Relaxed crystal structures

K2Na3IO6 (C2/m), relaxed in r2SCAN+rVV10:
{"group": "C2/m", "cell": {"a": 5.777, "b": 10.127, "c": 6.194, "beta": 114.24}, "sites": [["K", "4g", 0, 0.3182, 0], ["Na", "2a", 0, 0, 0], ["Na", "4h", 0, 0.1659, 0.5], ["I", "2d", 0, 0.5, 0.5], ["O", "4i", 0.3049, 0, 0.6807], ["O", "8j", 0.2177, 0.3669, 0.7008]]}

Rb3KI4 (Pm-3m), relaxed in r2SCAN+rVV10:
{"group": "Pm-3m", "cell": {"a": 7.238}, "sites": [["K", "1a", 0, 0, 0], ["Rb", "3c", 0, 0.5, 0.5], ["I", "1b", 0.5, 0.5, 0.5], ["I", "3d", 0.5, 0, 0]]}

Cs3KI4 (Pm-3m), relaxed in r2SCAN+rVV10:
{"group": "Pm-3m", "cell": {"a": 7.553}, "sites": [["K", "1a", 0, 0, 0], ["Cs", "3c", 0, 0.5, 0.5], ["I", "1b", 0.5, 0.5, 0.5], ["I", "3d", 0.5, 0, 0]]}

Cs2RbKBr4 (R-3m), relaxed in r2SCAN+rVV10:
{"group": "R-3m", "cell": {"a": 4.888, "c": 48.743}, "sites": [["K", "3a", 0, 0, 0], ["Rb", "3b", 0, 0, 0.5], ["Cs", "6c", 0, 0, 0.2519], ["Br", "6c", 0, 0, 0.1267], ["Br", "6c", 0, 0, 0.3694]]}

Cs2RbKBr4 (R-3m), relaxed in r2SCAN:
{"group": "R-3m", "cell": {"a": 4.956, "c": 49.199}, "sites": [["K", "3a", 0, 0, 0], ["Rb", "3b", 0, 0, 0.5], ["Cs", "6c", 0, 0, 0.2519], ["Br", "6c", 0, 0, 0.1266], ["Br", "6c", 0, 0, 0.3695]]}

Cs2RbKI4 (R-3m), relaxed in r2SCAN+rVV10:
{"group": "R-3m", "cell": {"a": 5.215, "c": 51.849}, "sites": [["K", "3a", 0, 0, 0], ["Rb", "3b", 0, 0, 0.5], ["Cs", "6c", 0, 0, 0.2518], ["I", "6c", 0, 0, 0.1266], ["I", "6c", 0, 0, 0.3697]]}

KI (Cmcm), relaxed in r2SCAN+rVV10:
{"group": "Cmcm", "cell": {"a": 4.442, "b": 13.153, "c": 5.513}, "sites": [["K", "4c", 0, 0.3867, 0.25], ["I", "4c", 0, 0.1225, 0.25]]}

Cs3RbKI5 (R3m), relaxed in r2SCAN+rVV10:
{"group": "R3m", "cell": {"a": 5.253, "c": 65.231}, "sites": [["K", "3a", 0, 0, 0], ["Rb", "3a", 0, 0, 0.7978], ["Cs", "3a", 0, 0, 0.1982], ["Cs", "3a", 0, 0, 0.3975], ["Cs", "3a", 0, 0, 0.6025], ["I", "3a", 0, 0, 0.0996], ["I", "3a", 0, 0, 0.3047], ["I", "3a", 0, 0, 0.496], ["I", "3a", 0, 0, 0.6953], ["I", "3a", 0, 0, 0.9004]]}

Cs3RbKI5 (P4mm), relaxed in r2SCAN+rVV10:
{"group": "P4mm", "cell": {"a": 4.435, "c": 22.36}, "sites": [["K", "1a", 0, 0, 0], ["Cs", "1a", 0, 0, 0.1969], ["Rb", "1a", 0, 0, 0.397], ["Cs", "1a", 0, 0, 0.597], ["Cs", "1a", 0, 0, 0.8031], ["I", "1b", 0.5, 0.5, 0.0926], ["I", "1b", 0.5, 0.5, 0.3008], ["I", "1b", 0.5, 0.5, 0.4932], ["I", "1b", 0.5, 0.5, 0.7], ["I", "1b", 0.5, 0.5, 0.9074]]}

Cs3RbKI5 (R3m), relaxed in r2SCAN+rVV10:
{"group": "R3m", "cell": {"a": 6.308, "c": 38.483}, "sites": [["K", "3a", 0, 0, 0], ["Cs", "3a", 0, 0, 0.1993], ["Rb", "3a", 0, 0, 0.3981], ["Cs", "3a", 0, 0, 0.6001], ["Cs", "3a", 0, 0, 0.798], ["I", "3a", 0, 0, 0.095], ["I", "3a", 0, 0, 0.3025], ["I", "3a", 0, 0, 0.4975], ["I", "3a", 0, 0, 0.6984], ["I", "3a", 0, 0, 0.9015]]}

Cs2RbKI4 (P4/mmm), relaxed in r2SCAN+rVV10:
{"group": "P4/mmm", "cell": {"a": 4.41, "c": 17.799}, "sites": [["K", "1a", 0, 0, 0], ["Rb", "1b", 0, 0, 0.5], ["Cs", "2g", 0, 0, 0.2479], ["I", "2h", 0.5, 0.5, 0.1164], ["I", "2h", 0.5, 0.5, 0.3789]]}

Cs2RbKI4 (Pmm2), relaxed in r2SCAN+rVV10:
{"group": "Pmm2", "cell": {"a": 4.421, "b": 6.328, "c": 12.429}, "sites": [["K", "1a", 0, 0, 0], ["Rb", "1b", 0, 0.5, 0.2424], ["Cs", "1a", 0, 0, 0.4955], ["Cs", "1b", 0, 0.5, 0.7491], ["I", "1c", 0.5, 0, 0.2357], ["I", "1c", 0.5, 0, 0.7593], ["I", "1d", 0.5, 0.5, 1.0026], ["I", "1d", 0.5, 0.5, 0.4891]]}
